Relaxed point defects in As6Se5O4 (Pmn21)

Each is one defect in a periodic cell, named by the atoms that it adds and removes. Nearby atoms may have rearranged, and its site needn't be the most stable one. Unless it was free, the lattice is the bulk crystal's, which may come from another functional.

Zr in place of one As atom (As47O32Se40Zr, charge +1), loosely relaxed in r2SCAN+rVV10:
120
Lattice="0 5.5962 -8.9939 0 5.5962 8.9939 27.5337 0 0" pbc="T T T"
O 20.662 4.995 -7.674
As 15.536 6.578 -6.968
As 11.766 6.538 -6.905
Se 23.947 4.562 -6.506
Se 3.679 4.723 -6.484
Se 11.826 4.064 -6.429
Se 15.568 4.121 -6.418
Se 0.054 4.854 -6.379
O 18.695 4.364 -6.075
As 20.492 4.506 -5.96
O 8.744 3.944 -5.837
As 6.978 4.13 -5.742
O 7.05 6.034 -5.585
O 20.573 6.238 -5.418
As 17.409 4.185 -4.827
As 1.89 4.74 -4.809
As 25.707 4.655 -4.824
As 10.143 3.996 -4.677
Se 10.115 6.505 -4.167
Se 17.323 6.653 -4.226
Se 25.67 7.09 -4.231
Se 1.894 7.174 -4.153
Se 13.7 6.376 -4.052
O 5.057 6.872 -3.98
As 6.828 6.725 -3.872
O 22.567 6.812 -3.838
As 20.776 6.714 -3.701
O 6.9 5.025 -3.254
O 20.661 4.976 -3.168
As 3.78 7.08 -2.66
As 23.87 7.005 -2.602
As 11.879 6.484 -2.467
As 15.598 6.557 -2.514
Se 3.68 4.634 -2.064
Se 23.958 4.545 -2.008
Se 15.608 4.121 -1.924
Se 0.051 4.689 -1.877
Se 15.586 9.724 -1.901
Se 11.875 4.057 -1.8
Se 11.845 9.634 -1.815
O 8.776 4.354 -1.57
O 8.739 9.666 -1.616
As 6.944 9.907 -1.555
O 18.708 4.349 -1.547
As 6.991 4.557 -1.51
O 18.682 9.997 -1.536
As 20.503 4.502 -1.447
As 20.479 10.118 -1.447
O 6.958 6.297 -1.008
O 20.568 0.664 -0.923
O 20.564 6.243 -0.924
As 1.928 4.716 -0.358
As 10.013 4.177 -0.266
As 17.419 4.194 -0.301
As 25.706 4.636 -0.315
As 9.965 9.611 -0.309
As 17.403 9.797 -0.284
As 25.722 10.271 -0.299
As 1.935 10.359 -0.304
Se 2.114 1.643 0.241
Se 25.698 7.087 0.25
Se 1.93 7.201 0.174
Se 17.284 1.072 0.34
Se 25.682 1.515 0.301
Se 10.11 6.652 0.339
Se 17.338 6.667 0.296
Se 9.887 1.032 0.38
Se 13.595 0.924 0.505
Se 13.721 6.468 0.455
O 22.574 6.825 0.632
O 5.004 6.869 0.611
O 22.56 1.242 0.654
As 6.791 6.78 0.72
As 20.771 1.139 0.793
As 20.783 6.73 0.786
Zr 7.039 0.736 1.143
O 5.369 1.704 1.288
O 6.931 5.043 1.271
O 20.671 4.996 1.331
O 6.843 10.007 1.485
As 3.691 7.128 1.829
As 23.856 1.426 1.901
As 23.882 7.017 1.862
As 11.89 6.529 2.014
As 15.604 6.579 1.996
As 3.732 1.649 2.076
Se 23.938 4.559 2.482
Se 3.617 4.674 2.491
Se 11.844 4.048 2.582
Se 15.591 4.138 2.592
Se 0.028 4.78 2.611
O 18.697 4.409 2.94
O 8.712 4.127 2.984
As 6.955 4.545 2.997
As 20.495 4.525 3.051
O 7.075 6.269 3.565
O 20.589 6.261 3.579
As 10.045 4.065 4.205
As 17.419 4.206 4.192
As 25.691 4.646 4.168
As 1.86 4.725 4.183
Se 25.677 7.085 4.747
Se 1.898 7.185 4.742
Se 10.114 6.545 4.825
Se 17.313 6.663 4.819
Se 13.681 6.418 4.999
O 5.018 6.814 5.057
O 22.575 6.811 5.168
As 6.792 6.678 5.291
As 20.783 6.736 5.296
O 6.849 4.919 5.755
O 20.64 4.999 5.827
As 3.727 7.079 6.312
As 23.888 7.009 6.39
As 11.841 6.489 6.55
As 15.587 6.564 6.534
Se 23.971 4.557 7.004
Se 3.657 4.652 6.971
Se 0.068 4.933 7.16
O 6.944 5.918 8.218

Zr in place of one As atom (As47O32Se40Zr, charge -1), loosely relaxed in r2SCAN+rVV10:
120
Lattice="0 5.5962 -8.9939 0 5.5962 8.9939 27.5337 0 0" pbc="T T T"
O 20.607 4.986 -7.719
As 15.023 6.646 -6.792
As 12.464 6.621 -6.721
Se 12.001 4.104 -6.481
Se 23.934 4.552 -6.48
Se 3.699 4.695 -6.514
Se 15.46 4.167 -6.447
Se 0.046 4.884 -6.389
O 18.607 4.484 -6.084
As 20.394 4.524 -6
O 8.903 4.042 -5.89
As 7.137 4.046 -5.808
O 6.974 5.942 -5.676
O 20.577 6.254 -5.457
As 17.28 4.281 -4.862
As 1.909 4.701 -4.85
As 25.705 4.662 -4.826
As 10.327 4.098 -4.745
Se 10.249 6.565 -4.206
Se 17.231 6.695 -4.185
Se 1.911 7.113 -4.175
Se 25.662 7.096 -4.214
As 6.858 6.66 -3.985
O 5.066 6.836 -4.01
O 22.533 6.859 -3.84
Se 13.713 6.54 -3.683
As 20.727 6.713 -3.734
O 6.935 4.995 -3.298
O 20.663 4.979 -3.201
As 3.819 7.019 -2.692
As 23.83 7.018 -2.608
As 15.693 6.562 -2.266
As 11.785 6.549 -2.242
Se 3.681 4.576 -2.066
Se 23.954 4.546 -2.023
Se 0.038 4.716 -1.866
Se 15.651 4.103 -1.781
Se 15.684 9.743 -1.785
Se 11.847 4.122 -1.665
As 6.818 9.696 -1.665
Se 11.71 9.751 -1.663
O 18.713 4.398 -1.553
O 8.604 9.647 -1.578
O 18.827 9.818 -1.568
As 7.051 4.549 -1.547
O 8.828 4.511 -1.546
As 20.492 4.495 -1.478
As 20.591 9.994 -1.517
O 6.87 6.285 -1.048
O 20.608 6.238 -0.95
As 1.932 4.691 -0.361
As 25.684 4.643 -0.315
As 1.915 10.334 -0.302
As 25.694 10.278 -0.283
As 17.499 4.107 -0.228
As 9.973 4.201 -0.156
As 9.781 9.834 -0.199
As 17.569 9.938 -0.229
Se 17.583 1.152 0.139
Se 13.691 1.167 0.24
Se 2.087 1.622 0.231
Se 1.932 7.174 0.185
Se 9.51 1.15 0.317
Se 25.655 1.515 0.309
Se 25.666 7.085 0.267
Se 13.752 6.623 0.434
Se 17.421 6.666 0.388
Se 10.08 6.686 0.487
O 4.995 6.852 0.638
As 20.698 1.109 0.671
O 22.539 1.244 0.683
As 6.798 6.746 0.687
O 22.549 6.812 0.665
As 20.741 6.705 0.772
Zr 6.958 0.614 0.968
O 5.346 1.757 1.236
O 6.948 5.008 1.215
O 20.624 4.966 1.292
O 6.941 9.865 1.429
As 23.803 1.422 1.911
As 23.844 7.009 1.889
As 3.698 7.109 1.85
As 3.754 1.652 2.041
As 15.629 6.645 2.02
As 11.951 6.616 2.069
Se 3.616 4.632 2.494
Se 23.93 4.55 2.498
Se 11.943 4.104 2.576
Se 15.554 4.194 2.593
Se 0.005 4.797 2.581
O 8.814 4.217 2.931
As 7.045 4.479 2.935
O 18.658 4.424 2.962
As 20.445 4.474 3.015
O 7.031 6.203 3.532
O 20.633 6.207 3.541
As 10.138 4.126 4.177
As 17.353 4.24 4.216
As 25.689 4.645 4.168
As 1.837 4.692 4.158
Se 1.895 7.133 4.734
Se 10.139 6.593 4.799
Se 17.296 6.677 4.845
Se 25.671 7.086 4.755
O 5.011 6.758 5.058
Se 13.69 6.409 5.178
O 22.56 6.852 5.163
As 6.794 6.538 5.28
As 20.76 6.653 5.275
O 6.78 4.763 5.65
O 20.737 4.9 5.749
As 3.734 7.006 6.307
As 23.857 7.014 6.388
As 11.79 6.541 6.632
As 15.678 6.567 6.696
Se 3.574 4.561 6.922
Se 23.982 4.556 6.987
Se 0.036 4.901 7.172
O 20.755 6.148 7.968
O 6.513 5.668 8.119

Zr in place of one As atom (As47O32Se40Zr, charge -3), loosely relaxed in r2SCAN+rVV10:
120
Lattice="0 5.5962 -8.9939 0 5.5962 8.9939 27.5337 0 0" pbc="T T T"
O 6.991 5.057 -7.782
O 20.597 4.901 -7.703
As 15.652 6.543 -7.013
As 11.906 6.566 -7.034
Se 11.905 4.12 -6.458
Se 15.655 4.087 -6.43
Se 3.797 4.511 -6.44
Se 23.92 4.461 -6.308
O 8.826 4.412 -6.078
As 7.003 4.601 -6.051
O 18.763 4.25 -6.001
Se 0.079 4.389 -5.963
As 20.575 4.456 -5.969
O 6.953 6.356 -5.574
O 20.616 6.207 -5.491
As 17.462 4.138 -4.787
As 10.082 4.202 -4.834
As 25.674 4.637 -4.546
Zr 2.229 4.521 -4.38
Se 17.397 6.616 -4.199
Se 10.204 6.667 -4.211
Se 13.798 6.432 -4.061
Se 1.881 7.109 -4.128
Se 25.68 7.096 -4.131
As 6.829 6.894 -3.853
O 5.072 7.113 -3.877
As 20.786 6.747 -3.772
O 22.544 6.922 -3.836
O 6.982 5.149 -3.324
O 20.648 5.01 -3.227
As 3.725 7.04 -2.619
As 15.658 6.531 -2.502
As 11.93 6.558 -2.509
As 23.865 6.945 -2.544
As 23.748 1.378 -2.214
Se 3.775 4.567 -2.192
Se 23.785 4.528 -2.014
Se 11.901 4.114 -1.929
Se 15.667 4.092 -1.9
Se 11.859 9.707 -1.922
Se 15.668 9.679 -1.914
Se 23.938 10.075 -1.78
O 8.8 4.367 -1.63
Se 0.015 4.563 -1.645
As 6.99 4.64 -1.608
O 8.74 9.941 -1.577
O 18.773 9.887 -1.558
O 18.787 4.358 -1.543
As 20.625 4.552 -1.496
As 20.593 10.013 -1.48
As 6.92 10.141 -1.531
O 7.024 6.365 -1.057
O 6.902 0.693 -1.04
O 20.65 6.296 -0.995
As 10.036 4.199 -0.354
As 17.523 4.176 -0.308
As 17.499 9.75 -0.309
As 10.01 9.79 -0.331
As 1.925 10.15 -0.165
As 25.616 4.434 -0.074
As 25.694 10.08 -0.079
As 1.718 4.474 0.139
Se 17.406 1.035 0.293
Se 10.158 1.074 0.269
Se 17.382 6.64 0.31
Se 10.165 6.668 0.273
Se 25.61 6.889 0.337
Se 13.788 0.875 0.419
Se 1.923 1.388 0.435
Se 13.783 6.435 0.442
Se 1.921 6.949 0.373
Se 25.679 1.324 0.481
O 5.032 6.874 0.576
As 6.772 1.203 0.687
O 5.008 1.271 0.683
As 6.787 6.808 0.682
As 20.745 6.789 0.745
As 20.824 1.044 0.774
O 22.591 1.043 0.757
O 22.489 7.032 0.78
O 7.011 5.05 1.157
O 20.585 5.03 1.218
Se 0.018 3.976 1.923
As 3.755 1.418 2.02
As 11.897 6.544 1.976
As 15.641 6.529 2.001
As 23.837 6.75 2.003
As 3.775 6.817 1.953
As 23.849 1.306 2.068
Se 23.724 4.348 2.289
Se 11.863 4.108 2.54
Se 3.772 4.494 2.492
Se 15.684 4.083 2.584
As 6.837 4.498 2.849
As 20.694 4.451 2.905
O 8.713 4.276 2.96
O 18.827 4.326 2.968
As 27.423 6.077 3.035
O 6.829 6.214 3.45
O 20.804 6.155 3.525
As 9.993 4.172 4.152
As 17.553 4.156 4.176
As 25.898 5.163 4.486
Se 17.411 6.626 4.815
Se 10.135 6.653 4.778
Se 13.776 6.372 4.922
O 4.895 6.785 5.148
Se 1.86 7.514 5.108
As 6.663 6.707 5.171
As 20.914 6.614 5.26
O 22.685 6.676 5.296
Se 25.759 7.319 5.568
O 6.848 4.974 5.73
O 20.716 4.871 5.789
As 11.887 6.543 6.457
As 15.642 6.523 6.48
As 3.715 7.113 6.524
Se 3.469 4.604 6.939
Se 0.018 4.603 7.347
O 20.661 6.154 8.037

Zr in place of one As atom (As47O32Se40Zr, charge -2, atomic moments summing to 0.5 μB), loosely relaxed in r2SCAN+rVV10:
120
Lattice="0 5.5962 -8.9939 0 5.5962 8.9939 27.5337 0 0" pbc="T T T"
O 7.017 5.052 -7.802
O 20.681 4.925 -7.63
As 15.635 6.547 -6.99
As 11.896 6.576 -7.036
Se 11.916 4.134 -6.461
Se 3.792 4.442 -6.505
Se 15.649 4.091 -6.39
Se 23.923 4.577 -6.347
O 8.85 4.435 -6.086
As 7.033 4.598 -6.07
O 18.774 4.285 -5.996
Se 0.074 4.367 -6.016
As 20.58 4.472 -5.9
O 6.952 6.353 -5.593
O 20.609 6.22 -5.405
As 10.1 4.22 -4.832
As 17.472 4.151 -4.774
As 25.701 4.645 -4.604
Zr 2.254 4.479 -4.432
Se 17.408 6.623 -4.178
Se 10.214 6.682 -4.206
Se 1.868 7.04 -4.171
Se 13.805 6.442 -4.054
Se 25.718 7.1 -4.122
As 6.823 6.89 -3.875
O 5.057 7.089 -3.911
O 22.567 6.901 -3.794
As 20.802 6.738 -3.688
O 6.988 5.152 -3.337
O 20.682 4.997 -3.15
As 3.716 6.995 -2.664
As 15.655 6.539 -2.494
As 11.937 6.573 -2.502
As 23.895 6.969 -2.529
As 23.705 1.412 -2.263
Se 3.774 4.515 -2.257
Se 11.918 4.127 -1.928
Se 15.663 4.092 -1.897
Se 23.826 4.547 -1.95
Se 11.87 9.722 -1.927
Se 15.647 9.673 -1.903
Se 0.03 4.456 -1.662
O 8.819 4.387 -1.643
As 7.014 4.646 -1.619
O 8.757 9.942 -1.599
As 6.944 10.134 -1.557
O 18.781 4.339 -1.515
O 18.747 9.882 -1.487
As 20.597 4.511 -1.431
As 20.552 10.021 -1.411
O 6.919 0.686 -1.066
O 7.03 6.375 -1.073
O 20.644 0.568 -0.887
O 20.637 6.245 -0.889
As 10.052 4.211 -0.36
As 17.49 4.164 -0.289
As 17.446 9.741 -0.264
As 10.02 9.798 -0.341
As 1.904 10.105 -0.26
As 25.697 4.478 -0.168
As 25.682 10.13 -0.153
As 1.833 4.381 0.183
Se 17.385 1.023 0.316
Se 10.159 1.085 0.259
Se 17.394 6.629 0.328
Se 10.178 6.677 0.271
Se 25.691 6.974 0.341
Se 13.79 0.888 0.431
Se 1.922 1.32 0.378
Se 25.664 1.384 0.391
Se 13.791 6.439 0.442
Se 1.923 6.864 0.356
O 5.005 1.219 0.637
O 5.033 6.848 0.56
As 6.777 1.19 0.659
As 6.795 6.811 0.665
O 22.58 6.903 0.74
As 20.792 1.073 0.839
O 22.561 1.224 0.79
As 20.811 6.729 0.835
O 7.041 5.055 1.136
O 20.719 4.986 1.362
Se 0.119 3.854 1.919
As 3.784 6.783 1.929
As 3.758 1.345 1.968
As 23.883 1.388 2.046
As 15.636 6.541 2.007
As 11.902 6.559 1.976
As 23.909 7.014 1.976
Se 3.736 4.427 2.401
Se 11.875 4.122 2.543
Se 15.667 4.084 2.591
Se 23.93 4.648 2.661
As 6.909 4.497 2.829
O 8.75 4.311 2.934
O 18.79 4.309 2.977
As 27.527 5.929 3.004
As 20.601 4.492 3.08
O 6.831 6.213 3.424
O 20.617 6.217 3.637
As 10.021 4.194 4.155
As 17.492 4.151 4.202
As 25.746 4.958 4.384
Se 17.383 6.618 4.82
Se 10.14 6.67 4.774
Se 13.771 6.393 4.927
O 4.869 6.728 5.095
As 6.646 6.698 5.145
Se 1.819 7.495 5.096
Se 25.529 7.245 5.184
As 20.737 6.67 5.377
O 22.506 6.804 5.36
O 6.861 4.97 5.702
O 20.64 4.907 5.862
As 15.618 6.523 6.493
As 11.884 6.56 6.461
As 3.704 7.065 6.476
Se 3.452 4.555 6.863
Se 23.886 4.515 7.173
Se 27.518 4.631 7.254

Zr in place of one As atom (As47O32Se40Zr, atomic moments summing to 0.6 μB), loosely relaxed in r2SCAN+rVV10:
120
Lattice="0 5.5962 -8.9939 0 5.5962 8.9939 27.5337 0 0" pbc="T T T"
O 20.653 4.996 -7.661
As 15.614 6.605 -6.989
As 12.092 6.546 -6.709
Se 23.955 4.571 -6.498
Se 3.698 4.728 -6.53
Se 11.913 4.05 -6.406
Se 15.601 4.156 -6.401
Se 0.054 4.89 -6.405
O 18.694 4.404 -6.029
O 8.826 3.951 -5.864
As 20.481 4.52 -5.938
As 7.058 4.056 -5.81
O 6.997 5.958 -5.677
O 20.586 6.26 -5.413
As 1.914 4.73 -4.856
As 17.399 4.218 -4.776
As 25.729 4.677 -4.835
As 10.213 4.003 -4.686
Se 10.173 6.511 -4.189
Se 25.684 7.112 -4.233
Se 1.905 7.15 -4.194
Se 17.345 6.654 -4.131
As 6.845 6.676 -3.984
O 5.06 6.858 -4.036
Se 13.755 6.472 -3.912
O 22.569 6.837 -3.834
As 20.772 6.737 -3.696
O 6.905 5.006 -3.3
O 20.662 5.002 -3.159
As 3.811 7.056 -2.714
As 23.876 7.027 -2.609
As 11.861 6.523 -2.393
As 15.643 6.558 -2.373
Se 3.693 4.612 -2.091
Se 23.967 4.567 -2.022
Se 0.051 4.728 -1.881
Se 11.889 4.093 -1.761
Se 15.634 4.117 -1.829
Se 15.609 9.702 -1.812
As 6.799 9.72 -1.664
Se 11.718 9.737 -1.684
O 8.816 4.437 -1.6
As 7.032 4.553 -1.553
O 8.596 9.633 -1.594
O 18.721 4.361 -1.52
O 18.724 9.945 -1.534
As 20.506 4.524 -1.437
As 20.509 10.106 -1.449
O 6.933 6.288 -1.042
O 20.58 0.655 -0.921
O 20.558 6.267 -0.914
As 1.954 4.721 -0.383
As 10.001 4.18 -0.25
As 25.711 4.656 -0.325
As 25.71 10.286 -0.301
As 1.923 10.371 -0.313
As 17.458 4.185 -0.237
As 9.773 9.801 -0.229
As 17.46 9.791 -0.246
Se 2.093 1.656 0.21
Se 1.944 7.203 0.162
Se 9.528 1.128 0.278
Se 17.391 1.071 0.323
Se 25.665 1.524 0.305
Se 25.694 7.104 0.251
Se 10.108 6.659 0.37
Se 17.374 6.662 0.378
Se 13.717 0.944 0.528
Se 13.738 6.514 0.466
O 22.568 6.825 0.634
O 5.017 6.851 0.612
O 22.561 1.23 0.657
As 6.818 6.749 0.692
As 20.765 1.135 0.794
As 20.772 6.743 0.798
Zr 6.963 0.637 0.974
O 5.355 1.773 1.235
O 6.964 5.012 1.223
O 20.649 5.009 1.339
O 6.913 9.887 1.423
As 3.714 7.13 1.82
As 23.844 1.433 1.908
As 23.874 7.025 1.861
As 3.751 1.678 2.029
As 11.891 6.544 2.039
As 15.595 6.6 2.04
Se 23.936 4.573 2.48
Se 3.616 4.663 2.473
Se 11.887 4.045 2.581
Se 15.592 4.143 2.599
Se 0.015 4.811 2.57
As 7.004 4.488 2.945
O 8.771 4.154 2.961
O 18.683 4.433 2.979
As 20.474 4.532 3.062
O 7.052 6.213 3.537
O 20.592 6.271 3.583
As 1.85 4.726 4.15
As 10.091 4.07 4.197
As 17.39 4.216 4.227
As 25.7 4.66 4.152
Se 25.678 7.104 4.738
Se 1.901 7.172 4.708
Se 10.119 6.556 4.828
Se 17.289 6.657 4.88
O 5.01 6.784 5.037
Se 13.652 6.361 5.118
O 22.567 6.844 5.165
As 6.785 6.561 5.279
As 20.773 6.739 5.302
O 6.766 4.785 5.653
O 20.661 5 5.824
As 3.731 7.043 6.288
As 23.884 7.028 6.38
As 11.766 6.525 6.64
As 15.569 6.542 6.611
Se 3.581 4.604 6.911
Se 23.971 4.581 6.99
Se 0.043 4.945 7.158
O 6.542 5.699 8.117

Zr in place of one As atom (As47O32Se40Zr, charge +1), relaxed in HSE06:
120
Lattice="0 5.5962 -8.9939 0 5.5962 8.9939 27.5337 0 0" pbc="T T T"
Zr 7.029 6.318 -7.829
O 20.656 4.998 -7.643
As 15.506 6.599 -6.998
As 11.769 6.532 -6.948
Se 11.826 4.108 -6.466
Se 15.556 4.185 -6.459
Se 24.002 4.556 -6.533
Se 3.645 4.729 -6.484
Se 0.058 4.945 -6.383
O 18.676 4.399 -6.044
As 20.465 4.515 -5.937
O 8.768 3.975 -5.794
As 7.011 4.14 -5.716
O 7.048 6.029 -5.567
O 20.573 6.233 -5.389
As 25.732 4.656 -4.852
As 17.355 4.247 -4.844
As 1.872 4.733 -4.823
As 10.196 4.041 -4.685
Se 17.276 6.673 -4.254
Se 25.684 7.044 -4.252
Se 10.146 6.498 -4.181
Se 1.895 7.119 -4.17
Se 13.697 6.291 -4.063
O 5.058 6.855 -3.952
As 6.818 6.718 -3.861
O 22.582 6.776 -3.812
As 20.801 6.705 -3.682
O 6.914 5.035 -3.237
O 20.656 4.985 -3.138
As 3.757 7.029 -2.663
As 23.913 6.963 -2.614
As 11.893 6.498 -2.491
As 15.573 6.569 -2.546
Se 3.657 4.617 -2.09
Se 15.606 4.182 -1.953
Se 24.016 4.54 -2.041
Se 0.054 4.763 -1.885
Se 15.581 9.779 -1.916
Se 11.884 4.119 -1.834
Se 11.829 9.706 -1.836
O 8.742 9.693 -1.577
O 8.787 4.373 -1.548
O 18.691 4.395 -1.521
As 7.01 4.561 -1.503
As 6.959 9.92 -1.529
O 18.668 10.04 -1.507
As 20.479 4.516 -1.427
As 20.458 10.132 -1.423
O 6.946 6.28 -0.982
O 20.584 0.66 -0.89
O 20.581 6.238 -0.891
As 1.926 4.712 -0.382
As 10.053 4.216 -0.279
As 17.377 4.253 -0.314
As 25.727 4.631 -0.335
As 9.991 9.659 -0.301
As 17.366 9.852 -0.29
As 25.753 10.268 -0.313
As 1.93 10.362 -0.309
Se 2.112 1.591 0.238
Se 25.701 7.035 0.228
Se 1.925 7.14 0.15
Se 17.227 1.094 0.304
Se 25.683 1.462 0.283
Se 10.145 6.64 0.316
Se 17.291 6.686 0.265
Se 9.9 1.002 0.365
Se 13.719 6.404 0.44
Se 13.595 0.873 0.466
O 4.987 6.831 0.641
O 22.582 1.204 0.692
As 6.763 6.757 0.737
O 22.594 6.782 0.67
As 20.803 1.127 0.818
As 20.813 6.714 0.813
O 5.346 1.635 1.309
O 6.927 5.038 1.298
O 20.66 4.998 1.366
O 6.866 10.003 1.517
As 3.649 7.076 1.823
As 23.9 1.385 1.905
As 23.927 6.969 1.862
As 11.899 6.531 1.993
As 15.583 6.598 1.969
As 3.698 1.595 2.071
Se 11.836 4.104 2.537
Se 23.997 4.552 2.455
Se 3.574 4.669 2.467
Se 15.583 4.203 2.562
Se 0.032 4.859 2.603
O 8.71 4.14 3.023
O 18.678 4.433 2.978
As 6.962 4.549 3.018
As 20.468 4.532 3.078
O 7.058 6.258 3.592
O 20.584 6.253 3.612
As 10.083 4.109 4.189
As 17.368 4.257 4.188
As 25.716 4.639 4.15
As 1.847 4.722 4.165
Se 25.688 7.031 4.733
Se 1.899 7.127 4.725
Se 10.139 6.542 4.796
Se 17.257 6.677 4.795
Se 13.67 6.323 4.993
O 5.01 6.796 5.092
O 22.59 6.768 5.196
As 6.772 6.665 5.31
As 20.807 6.722 5.319
O 6.849 4.924 5.789
O 20.636 5.004 5.859
As 3.694 7.036 6.314
As 23.927 6.963 6.382
As 11.841 6.494 6.521
As 15.553 6.57 6.504
Se 3.622 4.642 6.953
Se 24.031 4.553 6.986
Se 0.082 5.009 7.166
O 6.952 5.923 8.246

Zr in place of one As atom (As47O32Se40Zr, atomic moments summing to 0.5 μB), loosely relaxed in HSE06:
120
Lattice="0 5.5962 -8.9939 0 5.5962 8.9939 27.5337 0 0" pbc="T T T"
Zr 6.93 6.201 -8.015
O 20.649 4.993 -7.621
As 15.616 6.619 -7.024
As 12.111 6.572 -6.756
Se 11.91 4.126 -6.475
Se 24.002 4.564 -6.51
Se 3.649 4.717 -6.534
Se 15.609 4.219 -6.43
Se 0.055 4.972 -6.405
O 18.687 4.422 -5.985
As 20.464 4.527 -5.905
O 8.859 4.013 -5.837
As 7.099 4.073 -5.788
O 6.982 5.954 -5.663
O 20.594 6.254 -5.379
As 1.896 4.72 -4.865
As 25.756 4.678 -4.852
As 17.359 4.258 -4.778
As 10.279 4.071 -4.714
Se 25.686 7.072 -4.262
Se 10.22 6.525 -4.224
Se 1.897 7.093 -4.191
Se 17.296 6.658 -4.15
Se 13.754 6.408 -3.95
As 6.826 6.67 -3.98
O 5.05 6.832 -4.004
O 22.585 6.81 -3.799
As 20.798 6.728 -3.673
O 6.915 5.016 -3.289
O 20.662 5.011 -3.125
As 3.785 7.004 -2.705
As 23.922 6.986 -2.613
As 11.877 6.535 -2.434
As 15.604 6.563 -2.406
Se 3.661 4.587 -2.115
Se 24.014 4.56 -2.045
Se 0.053 4.795 -1.89
Se 11.898 4.161 -1.797
Se 15.631 4.169 -1.833
Se 15.607 9.741 -1.825
As 6.8 9.717 -1.656
Se 11.69 9.82 -1.673
O 8.831 4.482 -1.597
As 7.057 4.556 -1.553
O 8.58 9.636 -1.566
O 18.715 4.396 -1.484
O 18.714 9.971 -1.506
As 20.491 4.535 -1.412
As 20.49 10.114 -1.425
O 6.913 6.268 -1.02
O 20.59 0.644 -0.883
O 20.582 6.261 -0.879
As 1.947 4.709 -0.406
As 10.036 4.241 -0.272
As 25.734 4.656 -0.349
As 25.734 10.284 -0.322
As 1.906 10.357 -0.327
As 17.428 4.23 -0.235
As 9.759 9.845 -0.218
As 17.427 9.839 -0.248
Se 1.947 7.129 0.143
Se 2.093 1.585 0.199
Se 25.7 7.055 0.233
Se 9.514 1.113 0.272
Se 17.381 1.081 0.304
Se 25.671 1.476 0.286
Se 10.147 6.664 0.343
Se 13.746 6.458 0.441
Se 17.34 6.67 0.351
Se 13.735 0.905 0.489
O 5.006 6.811 0.649
O 22.577 1.187 0.699
As 6.797 6.728 0.706
O 22.59 6.782 0.677
As 20.79 1.115 0.825
As 20.803 6.73 0.826
O 5.319 1.699 1.248
O 6.963 5.007 1.249
O 20.639 5.014 1.377
O 6.928 9.884 1.453
As 3.678 7.065 1.821
As 23.888 1.386 1.91
As 23.923 6.975 1.864
As 3.714 1.607 2.023
As 11.907 6.557 2
As 15.578 6.616 2.013
Se 11.889 4.126 2.534
Se 3.57 4.647 2.457
Se 23.99 4.563 2.457
Se 15.588 4.207 2.577
Se 0.014 4.888 2.572
O 8.787 4.2 2.991
As 7.025 4.496 2.965
O 18.669 4.452 3.021
As 20.45 4.545 3.092
O 7.02 6.206 3.555
O 20.588 6.269 3.621
As 1.836 4.71 4.134
As 25.724 4.659 4.136
As 10.136 4.128 4.18
As 17.344 4.254 4.227
Se 1.887 7.109 4.7
Se 25.682 7.054 4.723
Se 10.162 6.568 4.784
Se 17.23 6.66 4.854
Se 13.641 6.283 5.105
O 4.99 6.767 5.075
O 22.582 6.818 5.198
As 6.757 6.552 5.291
As 20.796 6.731 5.33
O 6.761 4.791 5.674
O 20.663 5.008 5.859
As 3.69 7 6.296
As 23.924 6.991 6.377
As 11.771 6.55 6.598
As 15.534 6.535 6.594
Se 3.537 4.597 6.894
Se 24.019 4.579 6.966
Se 0.047 5.017 7.153
O 6.522 5.679 8.138
